Relaxed structures from a DFT study of an adlayer of TiCp on Si-terminated TiSi(210) (axes b < c < a)

They can include metastable forms and reference structures, such as a clean host or a free molecule. Learned potentials proposed many of the starting structures, and made any amorphous part.

A slab (C20H20Si64Ti68), relaxed in rev-vdW-DF2 with the first 72 atoms held:
172
Lattice="13.9654 0 0 -0.3216 13.9617 0 0 0 27.5" pbc="T T F"
Si 6.966 1.031 6
Si 13.211 1.752 6
Si 3.394 4.522 6
Si 9.639 5.242 6
Si -0.178 8.012 6
Si 6.067 8.733 6
Si 10.216 11.503 6
Si 2.496 12.223 6
Ti 4.547 0.161 6.142
Ti 8.825 2.804 6.142
Ti 0.975 3.652 6.142
Ti 5.253 6.295 6.142
Ti 11.369 7.142 6.142
Ti 1.682 9.785 6.142
Ti 7.797 10.633 6.142
Ti 12.075 13.275 6.142
Ti 1.365 0.478 6.636
Ti 5.644 3.121 6.636
Ti 11.759 3.969 6.636
Ti 2.072 6.612 6.636
Ti 8.187 7.459 6.636
Ti 12.466 10.102 6.636
Ti 4.616 10.95 6.636
Ti 8.894 13.593 6.636
Si 10.945 1.531 6.778
Si 3.225 2.251 6.778
Si 7.373 5.021 6.778
Si 13.618 5.742 6.778
Si 3.802 8.511 6.778
Si 10.047 9.232 6.778
Si 0.23 12.002 6.778
Si 6.475 12.723 6.778
Si 1.505 2.589 8.426
Si 7.75 3.309 8.426
Si 11.899 6.079 8.426
Si 4.179 6.8 8.426
Si 8.327 9.57 8.426
Si 0.607 10.29 8.426
Si 4.755 13.06 8.426
Si 11.001 13.781 8.426
Ti 6.936 0.871 8.568
Ti 13.052 1.719 8.568
Ti 3.365 4.362 8.568
Ti 9.48 5.209 8.568
Ti 13.758 7.852 8.568
Ti 5.908 8.7 8.568
Ti 10.186 11.343 8.568
Ti 2.336 12.19 8.568
Ti 3.755 1.188 9.062
Ti 9.87 2.036 9.062
Ti 0.183 4.679 9.062
Ti 6.298 5.526 9.062
Ti 10.577 8.169 9.062
Ti 2.727 9.017 9.062
Ti 7.005 11.66 9.062
Ti 13.12 12.507 9.062
Si 1.336 0.318 9.204
Si 5.484 3.088 9.204
Si 11.73 3.809 9.204
Si 1.913 6.579 9.204
Si 8.158 7.299 9.204
Si 12.306 10.069 9.204
Si 4.586 10.79 9.204
Si 8.735 13.559 9.204
Si 13.582 0.656 10.852
Si 5.862 1.377 10.852
Si 10.01 4.146 10.852
Si 2.29 4.867 10.852
Si 6.438 7.637 10.852
Si 12.683 8.357 10.852
Si 2.866 11.127 10.852
Si 9.112 11.848 10.852
Ti 1.504 2.411 10.981
Ti 11.842 5.929 11.042
Ti 8.326 9.392 10.981
Ti 4.698 12.91 11.042
Ti 7.588 3.263 11.055
Ti 4.004 6.758 11.051
Ti 0.444 10.244 11.055
Ti 10.826 13.738 11.051
Ti 7.982 0.11 11.543
Ti 12.237 2.745 11.508
Ti 4.417 3.603 11.545
Si 0.028 4.645 11.549
Ti 8.701 6.245 11.507
Ti 0.839 7.091 11.543
Ti 5.093 9.726 11.507
Ti 11.239 10.583 11.546
Si 6.849 11.626 11.549
Ti 1.558 13.226 11.507
Si 6.253 5.393 11.606
Si 13.075 12.374 11.606
Si 3.631 1.139 11.696
Si 9.809 1.896 11.672
Si 10.452 8.12 11.697
Si 2.666 8.877 11.672
Si 0.345 2.931 13.166
Si 7.167 9.912 13.166
Ti 2.124 4.779 13.312
Ti 8.946 11.761 13.31
Ti 13.578 0.509 13.358
Ti 5.764 1.373 13.396
Ti 10.012 4.035 13.364
Ti 6.434 7.49 13.358
Ti 12.586 8.354 13.396
Ti 2.868 11.015 13.364
Si 4.599 5.683 13.462
Si 11.422 12.664 13.465
Si 8.209 2.179 13.572
Si 10.788 6.513 13.566
Si 1.065 9.159 13.572
Si 3.645 13.494 13.566
Ti 12.936 5.17 13.728
Ti 5.794 12.151 13.73
Ti 6.867 4.316 13.755
Ti 13.689 11.297 13.755
Ti 10.439 0.814 13.887
Ti 2.465 1.79 13.909
Ti 3.296 7.795 13.887
Ti 9.287 8.771 13.91
Si 8.518 6.184 14.169
Si 1.374 13.165 14.17
Si 12.159 2.764 14.26
Si 4.432 3.461 14.274
Si 0.828 6.82 14.268
Si 5.015 9.745 14.259
Si 11.254 10.443 14.276
Si 7.65 13.802 14.268
Ti 0.627 3.469 15.532
Ti 7.445 10.444 15.533
Ti 3.029 5.432 15.785
Ti 9.835 12.413 15.787
H 10.219 1.643 15.944
H 3.064 8.622 15.948
H 2.988 1.506 15.999
H 9.81 8.487 16.001
H 12.599 0.386 16.116
H 5.455 7.389 16.114
C 2.12 2.093 16.382
C 8.941 9.071 16.384
C 10.416 0.683 16.461
C 3.27 7.664 16.463
C 11.702 0.09 16.646
C 4.562 7.081 16.644
H 0.563 0.521 16.659
H 7.388 7.494 16.659
C 0.913 1.521 16.897
C 7.734 8.495 16.897
C 2.265 3.42 16.988
C 9.082 10.398 16.991
H 3.291 3.826 17.147
H 10.106 10.808 17.151
C 9.519 0.071 17.402
C 2.381 7.042 17.404
H 8.468 0.321 17.526
H 1.328 7.282 17.531
C 4.46 6.064 17.616
C 11.268 13.037 17.621
C 0.276 2.47 17.722
C 7.094 9.443 17.723
C 1.098 3.617 17.82
C 7.913 10.592 17.822
H 5.27 5.425 17.962
H 12.071 12.393 17.97
C 3.12 6.081 18.117
C 9.926 13.067 18.117
H 13.258 2.354 18.174
H 6.111 9.323 18.174
H 0.851 4.512 18.385
H 7.663 11.485 18.387
H 2.743 5.434 18.904
H 9.542 12.425 18.905

A slab (C20H20Si64Ti68, net moment 1.3 μB), relaxed in rev-vdW-DF2 with the first 72 atoms held:
172
Lattice="13.9654 0 0 -0.3216 13.9617 0 0 0 27.5" pbc="T T F"
Si 6.966 1.031 6
Si 13.211 1.752 6
Si 3.394 4.522 6
Si 9.639 5.242 6
Si -0.178 8.012 6
Si 6.067 8.733 6
Si 10.216 11.503 6
Si 2.496 12.223 6
Ti 4.547 0.161 6.142
Ti 8.825 2.804 6.142
Ti 0.975 3.652 6.142
Ti 5.253 6.295 6.142
Ti 11.369 7.142 6.142
Ti 1.682 9.785 6.142
Ti 7.797 10.633 6.142
Ti 12.075 13.275 6.142
Ti 1.365 0.478 6.636
Ti 5.644 3.121 6.636
Ti 11.759 3.969 6.636
Ti 2.072 6.612 6.636
Ti 8.187 7.459 6.636
Ti 12.466 10.102 6.636
Ti 4.616 10.95 6.636
Ti 8.894 13.593 6.636
Si 10.945 1.531 6.778
Si 3.225 2.251 6.778
Si 7.373 5.021 6.778
Si 13.618 5.742 6.778
Si 3.802 8.511 6.778
Si 10.047 9.232 6.778
Si 0.23 12.002 6.778
Si 6.475 12.723 6.778
Si 1.505 2.589 8.426
Si 7.75 3.309 8.426
Si 11.899 6.079 8.426
Si 4.179 6.8 8.426
Si 8.327 9.57 8.426
Si 0.607 10.29 8.426
Si 4.755 13.06 8.426
Si 11.001 13.781 8.426
Ti 6.936 0.871 8.568
Ti 13.052 1.719 8.568
Ti 3.365 4.362 8.568
Ti 9.48 5.209 8.568
Ti 13.758 7.852 8.568
Ti 5.908 8.7 8.568
Ti 10.186 11.343 8.568
Ti 2.336 12.19 8.568
Ti 3.755 1.188 9.062
Ti 9.87 2.036 9.062
Ti 0.183 4.679 9.062
Ti 6.298 5.526 9.062
Ti 10.577 8.169 9.062
Ti 2.727 9.017 9.062
Ti 7.005 11.66 9.062
Ti 13.12 12.507 9.062
Si 1.336 0.318 9.204
Si 5.484 3.088 9.204
Si 11.73 3.809 9.204
Si 1.913 6.579 9.204
Si 8.158 7.299 9.204
Si 12.306 10.069 9.204
Si 4.586 10.79 9.204
Si 8.735 13.559 9.204
Si 13.582 0.656 10.852
Si 5.862 1.377 10.852
Si 10.01 4.146 10.852
Si 2.29 4.867 10.852
Si 6.438 7.637 10.852
Si 12.683 8.357 10.852
Si 2.866 11.127 10.852
Si 9.112 11.848 10.852
Ti 1.469 2.422 11.04
Ti 4.021 6.748 11.032
Ti 8.311 9.396 11.005
Ti 0.43 10.274 11
Ti 4.709 12.897 10.985
Ti 7.585 3.264 11.062
Ti 11.863 5.919 11.06
Ti 10.832 13.732 11.054
Ti 7.995 0.109 11.543
Ti 12.263 2.744 11.504
Ti 4.413 3.607 11.502
Ti 8.694 6.242 11.508
Ti 0.837 7.063 11.508
Ti 5.092 9.723 11.531
Ti 1.537 13.234 11.523
Si 3.621 1.156 11.608
Si 0.058 4.605 11.635
Si 6.237 5.398 11.632
Si 2.686 8.864 11.572
Ti 11.237 10.579 11.552
Si 6.852 11.618 11.552
Si 13.08 12.372 11.644
Si 9.814 1.899 11.671
Si 10.439 8.122 11.695
Si 0.977 9.135 13.219
Si 7.122 9.936 13.221
Ti 8.97 11.762 13.303
Si 3.586 13.424 13.283
Ti 13.617 0.518 13.36
Ti 5.74 1.289 13.395
Ti 9.98 4.036 13.367
Ti 2.159 4.861 13.362
Ti 6.399 7.511 13.386
Ti 12.547 8.356 13.402
Ti 2.787 10.942 13.364
Si 0.401 2.999 13.547
Si 4.606 5.681 13.537
Si 11.452 12.654 13.479
Si 8.198 2.144 13.586
Si 10.769 6.513 13.565
Ti 5.749 12.175 13.674
Ti 2.536 1.678 13.779
Ti 6.86 4.29 13.767
Ti 12.94 5.223 13.779
Ti 3.272 7.837 13.765
Ti -0.237 11.248 13.804
Ti 10.431 0.779 13.872
Ti 9.257 8.796 13.915
Si 12.083 2.75 14.138
Si 4.389 3.387 14.169
Si 8.488 6.196 14.162
Si 0.847 6.965 14.257
Si 11.248 10.431 14.314
Si 1.419 13.165 14.276
Si 7.667 13.753 14.26
Si 4.882 9.8 14.411
Ti 1.633 9.353 15.594
Ti 7.299 10.644 15.564
Ti 3.875 12.495 15.626
Ti 9.876 12.279 15.807
H 10.636 1.49 15.928
H 9.483 8.413 16.006
H 12.522 13.892 16.192
H 5.505 1.283 16.297
C 10.685 0.508 16.441
C 8.665 9.065 16.391
H 6.916 7.664 16.491
C 11.57 13.742 16.698
C 5.032 0.443 16.804
C 7.382 8.594 16.809
H 2.878 1.064 16.874
H 12.773 9.392 16.861
C 3.648 0.331 17.107
C 8.908 10.337 17.055
H 0.206 7.11 17.188
C -0.158 9.317 17.19
H 9.951 10.679 17.235
C 0.586 8.115 17.345
H 6.439 13.076 17.282
C 5.371 13.264 17.33
C 9.694 0.043 17.37
H 0.432 11.459 17.449
H 8.685 0.438 17.462
C 0.698 10.404 17.499
C 6.817 9.556 17.674
C 11.303 12.789 17.699
C 1.9 8.455 17.761
C 3.125 13.069 17.798
C 1.971 9.872 17.857
C 7.745 10.606 17.865
C 4.392 12.436 17.941
H 2.706 7.755 17.967
H 5.815 9.502 18.096
H 12.008 12.066 18.104
C 9.953 12.98 18.135
H 2.841 10.439 18.165
H 2.174 12.704 18.175
H 4.592 11.496 18.448
H 7.58 11.481 18.488
H 9.469 12.412 18.924

A slab (C20H20Si64Ti68), relaxed in rev-vdW-DF2 with the first 72 atoms held:
172
Lattice="13.9654 0 0 -0.3216 13.9617 0 0 0 27.5" pbc="T T F"
Si 6.966 1.031 6
Si 13.211 1.752 6
Si 3.394 4.522 6
Si 9.639 5.242 6
Si -0.178 8.012 6
Si 6.067 8.733 6
Si 10.216 11.503 6
Si 2.496 12.223 6
Ti 4.547 0.161 6.142
Ti 8.825 2.804 6.142
Ti 0.975 3.652 6.142
Ti 5.253 6.295 6.142
Ti 11.369 7.142 6.142
Ti 1.682 9.785 6.142
Ti 7.797 10.633 6.142
Ti 12.075 13.275 6.142
Ti 1.365 0.478 6.636
Ti 5.644 3.121 6.636
Ti 11.759 3.969 6.636
Ti 2.072 6.612 6.636
Ti 8.187 7.459 6.636
Ti 12.466 10.102 6.636
Ti 4.616 10.95 6.636
Ti 8.894 13.593 6.636
Si 10.945 1.531 6.778
Si 3.225 2.251 6.778
Si 7.373 5.021 6.778
Si 13.618 5.742 6.778
Si 3.802 8.511 6.778
Si 10.047 9.232 6.778
Si 0.23 12.002 6.778
Si 6.475 12.723 6.778
Si 1.505 2.589 8.426
Si 7.75 3.309 8.426
Si 11.899 6.079 8.426
Si 4.179 6.8 8.426
Si 8.327 9.57 8.426
Si 0.607 10.29 8.426
Si 4.755 13.06 8.426
Si 11.001 13.781 8.426
Ti 6.936 0.871 8.568
Ti 13.052 1.719 8.568
Ti 3.365 4.362 8.568
Ti 9.48 5.209 8.568
Ti 13.758 7.852 8.568
Ti 5.908 8.7 8.568
Ti 10.186 11.343 8.568
Ti 2.336 12.19 8.568
Ti 3.755 1.188 9.062
Ti 9.87 2.036 9.062
Ti 0.183 4.679 9.062
Ti 6.298 5.526 9.062
Ti 10.577 8.169 9.062
Ti 2.727 9.017 9.062
Ti 7.005 11.66 9.062
Ti 13.12 12.507 9.062
Si 1.336 0.318 9.204
Si 5.484 3.088 9.204
Si 11.73 3.809 9.204
Si 1.913 6.579 9.204
Si 8.158 7.299 9.204
Si 12.306 10.069 9.204
Si 4.586 10.79 9.204
Si 8.735 13.559 9.204
Si 13.582 0.656 10.852
Si 5.862 1.377 10.852
Si 10.01 4.146 10.852
Si 2.29 4.867 10.852
Si 6.438 7.637 10.852
Si 12.683 8.357 10.852
Si 2.866 11.127 10.852
Si 9.112 11.848 10.852
Ti 1.473 2.423 11.041
Ti 7.588 3.266 11.047
Ti 4.019 6.751 11.034
Ti 8.31 9.4 10.991
Ti 0.432 10.277 10.996
Ti 4.694 12.891 11.037
Ti 11.867 5.92 11.056
Ti 10.837 13.726 11.053
Ti 7.989 0.113 11.521
Ti 12.265 2.744 11.509
Ti 4.416 3.602 11.505
Ti 8.699 6.242 11.495
Ti 0.837 7.065 11.516
Ti 5.105 9.729 11.532
Ti 11.244 10.585 11.546
Ti 1.552 13.236 11.525
Si 3.627 1.146 11.618
Si 0.056 4.611 11.636
Si 6.241 5.399 11.625
Si 2.69 8.868 11.559
Si 6.835 11.638 11.607
Si 9.82 1.897 11.656
Si 10.441 8.121 11.681
Si 13.089 12.374 11.671
Si 0.993 9.137 13.206
Si 7.137 9.916 13.202
Ti 13.542 0.565 13.342
Ti 5.753 1.359 13.35
Ti 8.959 11.753 13.322
Ti 9.998 4.032 13.356
Ti 2.16 4.873 13.367
Ti 6.426 7.493 13.393
Ti 12.554 8.351 13.387
Ti 2.829 10.96 13.362
Si 3.625 13.459 13.415
Si 0.388 3.013 13.535
Si 4.618 5.678 13.527
Si 10.785 6.504 13.547
Si 11.449 12.651 13.495
Si 8.21 2.171 13.555
Ti 3.266 7.798 13.718
Ti 2.542 1.738 13.769
Ti 6.86 4.285 13.752
Ti 12.95 5.233 13.791
Ti 10.431 0.785 13.854
Ti 9.284 8.76 13.907
Ti -0.187 11.239 13.896
Ti 5.74 12.108 13.89
Si 8.508 6.16 14.128
Si 12.077 2.751 14.164
Si 4.4 3.405 14.187
Si 1.33 13.3 14.224
Si 7.663 13.819 14.161
Si 0.852 6.982 14.296
Si 11.238 10.427 14.268
Si 4.903 9.674 14.4
Ti 1.65 9.489 15.551
Ti 7.42 10.229 15.602
Ti 9.798 12.176 15.813
Ti 3.11 12.297 15.804
H 10.468 1.434 15.925
H 9.822 8.3 15.933
H 13.316 11.534 15.973
H 6.243 12.534 15.999
H 5.185 0.907 16.092
C 8.943 8.853 16.346
H 12.388 13.903 16.254
C 10.533 0.453 16.436
C 0.058 10.768 16.364
H 7.369 7.256 16.537
C 5.259 12.69 16.5
C 4.945 0.003 16.648
H 12.737 8.933 16.569
C 11.428 13.722 16.732
C 7.744 8.229 16.841
C 13.636 9.474 16.856
C 9.074 10.149 17.026
C 1.327 11.118 16.999
H 10.092 10.573 17.196
H 1.548 12.201 17.173
C 9.201 13.916 17.326
H 8.493 0.304 17.373
C 4.683 11.809 17.481
H 4.95 10.767 17.628
C 3.619 13.845 17.631
C 0.681 9.011 17.725
C 7.124 9.11 17.746
C 11.158 12.766 17.73
C 1.681 10.003 17.846
H 3.258 0.67 17.947
C 7.918 10.27 17.889
C 9.787 12.913 18.116
H 0.716 8.021 18.176
H 6.161 8.934 18.224
H 11.875 12.066 18.157
C 3.688 12.526 18.169
H 2.59 9.905 18.436
H 7.657 11.127 18.504
H 9.294 12.336 18.893
H 3.047 12.135 18.954

A slab (C20H20Si64Ti68, net moment 1.4 μB), relaxed in rev-vdW-DF2 with the first 72 atoms held:
172
Lattice="13.9654 0 0 -0.3216 13.9617 0 0 0 27.5" pbc="T T F"
Si 6.966 1.031 6
Si 13.211 1.752 6
Si 3.394 4.522 6
Si 9.639 5.242 6
Si -0.178 8.012 6
Si 6.067 8.733 6
Si 10.216 11.503 6
Si 2.496 12.223 6
Ti 4.547 0.161 6.142
Ti 8.825 2.804 6.142
Ti 0.975 3.652 6.142
Ti 5.253 6.295 6.142
Ti 11.369 7.142 6.142
Ti 1.682 9.785 6.142
Ti 7.797 10.633 6.142
Ti 12.075 13.275 6.142
Ti 1.365 0.478 6.636
Ti 5.644 3.121 6.636
Ti 11.759 3.969 6.636
Ti 2.072 6.612 6.636
Ti 8.187 7.459 6.636
Ti 12.466 10.102 6.636
Ti 4.616 10.95 6.636
Ti 8.894 13.593 6.636
Si 10.945 1.531 6.778
Si 3.225 2.251 6.778
Si 7.373 5.021 6.778
Si 13.618 5.742 6.778
Si 3.802 8.511 6.778
Si 10.047 9.232 6.778
Si 0.23 12.002 6.778
Si 6.475 12.723 6.778
Si 1.505 2.589 8.426
Si 7.75 3.309 8.426
Si 11.899 6.079 8.426
Si 4.179 6.8 8.426
Si 8.327 9.57 8.426
Si 0.607 10.29 8.426
Si 4.755 13.06 8.426
Si 11.001 13.781 8.426
Ti 6.936 0.871 8.568
Ti 13.052 1.719 8.568
Ti 3.365 4.362 8.568
Ti 9.48 5.209 8.568
Ti 13.758 7.852 8.568
Ti 5.908 8.7 8.568
Ti 10.186 11.343 8.568
Ti 2.336 12.19 8.568
Ti 3.755 1.188 9.062
Ti 9.87 2.036 9.062
Ti 0.183 4.679 9.062
Ti 6.298 5.526 9.062
Ti 10.577 8.169 9.062
Ti 2.727 9.017 9.062
Ti 7.005 11.66 9.062
Ti 13.12 12.507 9.062
Si 1.336 0.318 9.204
Si 5.484 3.088 9.204
Si 11.73 3.809 9.204
Si 1.913 6.579 9.204
Si 8.158 7.299 9.204
Si 12.306 10.069 9.204
Si 4.586 10.79 9.204
Si 8.735 13.559 9.204
Si 13.582 0.656 10.852
Si 5.862 1.377 10.852
Si 10.01 4.146 10.852
Si 2.29 4.867 10.852
Si 6.438 7.637 10.852
Si 12.683 8.357 10.852
Si 2.866 11.127 10.852
Si 9.112 11.848 10.852
Ti 1.466 2.424 11.039
Ti 4.021 6.749 11.031
Ti 8.312 9.396 11.009
Ti 0.431 10.272 11.003
Ti 4.714 12.897 10.98
Ti 7.587 3.262 11.063
Ti 11.864 5.918 11.06
Ti 10.832 13.731 11.054
Ti 7.992 0.106 11.547
Ti 12.263 2.744 11.503
Ti 4.414 3.608 11.501
Ti 8.695 6.242 11.511
Ti 0.837 7.065 11.508
Ti 5.092 9.722 11.533
Ti 1.535 13.235 11.514
Si 3.617 1.162 11.604
Si 0.059 4.605 11.636
Si 6.239 5.396 11.631
Si 2.683 8.867 11.573
Ti 11.236 10.578 11.55
Si 6.853 11.616 11.56
Si 13.08 12.37 11.642
Si 9.814 1.897 11.672
Si 10.44 8.12 11.696
Si 0.981 9.14 13.234
Si 7.117 9.933 13.231
Ti 8.97 11.753 13.309
Si 3.582 13.424 13.251
Ti 13.609 0.519 13.355
Ti 5.738 1.282 13.395
Ti 9.978 4.034 13.366
Ti 2.162 4.856 13.362
Ti 6.401 7.506 13.383
Ti 12.551 8.35 13.4
Ti 2.788 10.951 13.366
Si 4.612 5.674 13.535
Si 11.449 12.65 13.466
Si 8.196 2.136 13.586
Si 0.405 2.995 13.551
Si 10.769 6.51 13.566
Ti 5.734 12.176 13.683
Ti 2.545 1.668 13.791
Ti 6.864 4.288 13.765
Ti 12.943 5.222 13.781
Ti 3.286 7.827 13.755
Ti -0.241 11.251 13.805
Ti 10.431 0.777 13.874
Ti 9.255 8.792 13.916
Si 12.082 2.752 14.138
Si 4.397 3.383 14.165
Si 8.489 6.197 14.17
Si 0.854 6.963 14.25
Si 11.258 10.421 14.311
Si 1.403 13.172 14.256
Si 7.665 13.737 14.272
Si 4.88 9.799 14.414
Ti 1.738 9.309 15.597
Ti 7.333 10.688 15.564
Ti 3.772 12.625 15.612
Ti 9.958 12.313 15.792
H 10.49 1.532 15.968
H 9.466 8.412 16.005
H 12.835 0.17 16.122
H 5.792 1.157 16.369
C 8.677 9.1 16.392
C 10.647 0.557 16.466
H 3.127 1.516 16.534
H 6.892 7.753 16.569
C 11.594 13.881 16.646
C 5.084 0.469 16.829
C 3.678 0.649 16.9
C 7.393 8.674 16.856
C 8.974 10.377 17.023
H 0.089 7.211 17.139
H 10.034 10.69 17.162
C 0.726 8.066 17.347
H 13.234 9.767 17.359
C 9.415 13.945 17.419
H 2.764 7.146 17.511
C 0.291 9.414 17.478
C 5.085 13.221 17.501
H 8.701 0.286 17.561
C 2.133 8.031 17.554
H 6.084 12.821 17.637
C 11.447 12.874 17.622
C 2.803 13.502 17.591
C 6.882 9.67 17.717
C 2.564 9.357 17.813
C 1.427 10.211 17.771
H 1.745 13.363 17.802
C 7.846 10.695 17.86
H 1.423 11.285 17.921
H 3.594 9.662 17.979
H 12.227 12.201 17.97
C 3.873 12.646 17.974
C 10.111 12.95 18.126
H 5.895 9.66 18.177
H 7.729 11.585 18.473
H 3.783 11.731 18.554
H 9.712 12.323 18.919

A slab (C25H25Si64Ti69, net moment 0.9 μB), relaxed in rev-vdW-DF2 with the first 72 atoms held:
183
Lattice="13.9654 0 0 -0.3216 13.9617 0 0 0 27.5" pbc="T T F"
Si 6.966 1.031 6
Si 13.211 1.752 6
Si 3.394 4.522 6
Si 9.639 5.242 6
Si -0.178 8.012 6
Si 6.067 8.733 6
Si 10.216 11.503 6
Si 2.496 12.223 6
Ti 4.547 0.161 6.142
Ti 8.825 2.804 6.142
Ti 0.975 3.652 6.142
Ti 5.253 6.295 6.142
Ti 11.369 7.142 6.142
Ti 1.682 9.785 6.142
Ti 7.797 10.633 6.142
Ti 12.075 13.275 6.142
Ti 1.365 0.478 6.636
Ti 5.644 3.121 6.636
Ti 11.759 3.969 6.636
Ti 2.072 6.612 6.636
Ti 8.187 7.459 6.636
Ti 12.466 10.102 6.636
Ti 4.616 10.95 6.636
Ti 8.894 13.593 6.636
Si 10.945 1.531 6.778
Si 3.225 2.251 6.778
Si 7.373 5.021 6.778
Si 13.618 5.742 6.778
Si 3.802 8.511 6.778
Si 10.047 9.232 6.778
Si 0.23 12.002 6.778
Si 6.475 12.723 6.778
Si 1.505 2.589 8.426
Si 7.75 3.309 8.426
Si 11.899 6.079 8.426
Si 4.179 6.8 8.426
Si 8.327 9.57 8.426
Si 0.607 10.29 8.426
Si 4.755 13.06 8.426
Si 11.001 13.781 8.426
Ti 6.936 0.871 8.568
Ti 13.052 1.719 8.568
Ti 3.365 4.362 8.568
Ti 9.48 5.209 8.568
Ti 13.758 7.852 8.568
Ti 5.908 8.7 8.568
Ti 10.186 11.343 8.568
Ti 2.336 12.19 8.568
Ti 3.755 1.188 9.062
Ti 9.87 2.036 9.062
Ti 0.183 4.679 9.062
Ti 6.298 5.526 9.062
Ti 10.577 8.169 9.062
Ti 2.727 9.017 9.062
Ti 7.005 11.66 9.062
Ti 13.12 12.507 9.062
Si 1.336 0.318 9.204
Si 5.484 3.088 9.204
Si 11.73 3.809 9.204
Si 1.913 6.579 9.204
Si 8.158 7.299 9.204
Si 12.306 10.069 9.204
Si 4.586 10.79 9.204
Si 8.735 13.559 9.204
Si 13.582 0.656 10.852
Si 5.862 1.377 10.852
Si 10.01 4.146 10.852
Si 2.29 4.867 10.852
Si 6.438 7.637 10.852
Si 12.683 8.357 10.852
Si 2.866 11.127 10.852
Si 9.112 11.848 10.852
Ti 1.5 2.412 10.983
Ti 11.841 5.929 11.043
Ti 4.005 6.752 11.049
Ti 8.316 9.396 10.994
Ti 0.444 10.24 11.045
Ti 4.694 12.911 11.02
Ti 7.588 3.263 11.06
Ti 10.831 13.738 11.053
Ti 7.991 0.116 11.541
Ti 12.24 2.746 11.504
Ti 4.42 3.611 11.544
Si 0.03 4.64 11.547
Ti 8.699 6.247 11.507
Ti 0.837 7.085 11.54
Ti 5.092 9.725 11.526
Ti 11.242 10.585 11.544
Si 6.849 11.628 11.55
Ti 1.56 13.236 11.529
Si 6.254 5.396 11.61
Si 13.087 12.37 11.61
Si 3.626 1.166 11.684
Si 9.815 1.898 11.675
Si 10.448 8.122 11.693
Si 2.668 8.861 11.664
Si 0.346 2.925 13.171
Si 7.16 9.935 13.204
Ti 2.127 4.776 13.316
Ti 2.835 10.983 13.32
Ti 8.961 11.771 13.315
Ti 13.621 0.488 13.372
Ti 5.771 1.344 13.41
Ti 10.005 4.038 13.367
Ti 6.407 7.514 13.366
Ti 12.571 8.345 13.394
Si 3.644 13.473 13.438
Si 4.592 5.687 13.457
Si 1.04 9.131 13.541
Si 11.434 12.667 13.453
Si 8.209 2.177 13.575
Si 10.772 6.516 13.567
Ti 12.916 5.17 13.71
Ti 5.805 12.182 13.71
Ti 6.865 4.318 13.761
Ti 13.694 11.286 13.76
Ti 10.446 0.812 13.89
Ti 2.465 1.778 13.919
Ti 3.291 7.812 13.904
Ti 9.279 8.781 13.898
Si 8.498 6.201 14.171
Si 1.442 13.121 14.247
Si 12.159 2.767 14.252
Si 4.434 3.45 14.274
Si 0.817 6.8 14.268
Si 4.976 9.803 14.305
Si 11.258 10.438 14.27
Si 7.674 13.801 14.261
Ti 0.633 3.535 15.524
Ti 7.412 10.542 15.572
Ti 3.811 11.972 15.649
Ti 3.091 5.418 15.777
Ti 9.935 12.417 15.773
H 9.779 8.508 15.933
H 2.937 1.515 16.008
H 10.104 1.631 15.988
H 3.003 8.599 15.954
H 12.556 0.553 16.076
H 5.44 7.461 16.121
C 8.928 9.108 16.339
C 2.08 2.126 16.381
C 10.378 0.688 16.491
C 3.244 7.646 16.462
C 11.702 0.173 16.621
H 0.451 0.616 16.606
C 4.559 7.115 16.647
H 7.371 7.548 16.672
C 0.845 1.59 16.875
C 7.741 8.542 16.901
C 2.258 3.443 16.996
C 9.121 10.421 16.952
H 10.166 10.802 17.068
H 3.293 3.822 17.166
H 1.689 10.522 17.299
C 2.379 6.994 17.409
H 1.565 13.22 17.372
C 9.229 13.954 17.44
H 1.318 7.193 17.535
C 2.524 11.199 17.473
C 2.459 12.619 17.495
H 8.49 0.169 17.599
C 4.494 6.096 17.622
C 11.366 13.092 17.576
C 0.234 2.55 17.707
H 4.24 9.8 17.743
C 3.872 10.821 17.71
C 3.768 13.118 17.73
H 4.374 0.206 17.782
C 1.091 3.668 17.821
C 7.168 9.482 17.78
C 8.008 10.617 17.849
C 4.643 12.008 17.872
H 12.22 12.496 17.889
H 5.327 5.489 17.969
H 13.207 2.463 18.147
C 3.157 6.068 18.126
H 5.709 12.061 18.062
C 10.046 13.028 18.116
H 6.228 9.356 18.313
H 0.863 4.566 18.389
H 7.819 11.496 18.459
H 2.805 5.41 18.916
H 9.732 12.348 18.902
